Relaxed crystal structures

MnGaGe (P4/nmm), relaxed in r2SCAN+rVV10:
{"group": "P4/nmm", "origin": 1, "cell": {"a": 4.007, "c": 5.849}, "sites": [["Mn", "2a", 0, 0, 0], ["Ga", "2c", 0, 0.5, 0.2968], ["Ge", "2c", 0, 0.5, 0.7185]]}

Li4MnGaAs3 (Pmmn), relaxed in r2SCAN+rVV10:
{"group": "Pmmn", "origin": 1, "cell": {"a": 4.17, "b": 4.169, "c": 18.285}, "sites": [["Mn", "2a", 0, 0, -0.0005], ["Ga", "2a", 0, 0, 0.3338], ["Li", "2a", 0, 0, 0.1649], ["Li", "2a", 0, 0, 0.8296], ["Li", "2a", 0, 0, 0.6668], ["Li", "2a", 0, 0, 0.5058], ["As", "2b", 0, 0.5, 0.0802], ["As", "2b", 0, 0.5, 0.7465], ["As", "2b", 0, 0.5, 0.4136]]}

LiMnGaAs2 (Pmmn), relaxed in r2SCAN+rVV10:
{"group": "Pmmn", "origin": 1, "cell": {"a": 4.008, "b": 4.216, "c": 11.905}, "sites": [["Mn", "2a", 0, 0, -0.0002], ["Ga", "2a", 0, 0, 0.258], ["Li", "2a", 0, 0, 0.5223], ["As", "2b", 0, 0.5, 0.1244], ["As", "2b", 0, 0.5, 0.6325]]}

Li4MnGaSb3 (Pmmn), relaxed in r2SCAN+rVV10:
{"group": "Pmmn", "origin": 1, "cell": {"a": 4.482, "b": 4.482, "c": 19.768}, "sites": [["Mn", "2a", 0, 0, -0.0002], ["Ga", "2a", 0, 0, 0.3334], ["Li", "2a", 0, 0, 0.1643], ["Li", "2a", 0, 0, 0.8299], ["Li", "2a", 0, 0, 0.6669], ["Li", "2a", 0, 0, 0.5061], ["Sb", "2b", 0, 0.5, 0.0806], ["Sb", "2b", 0, 0.5, 0.7475], ["Sb", "2b", 0, 0.5, 0.4139]]}
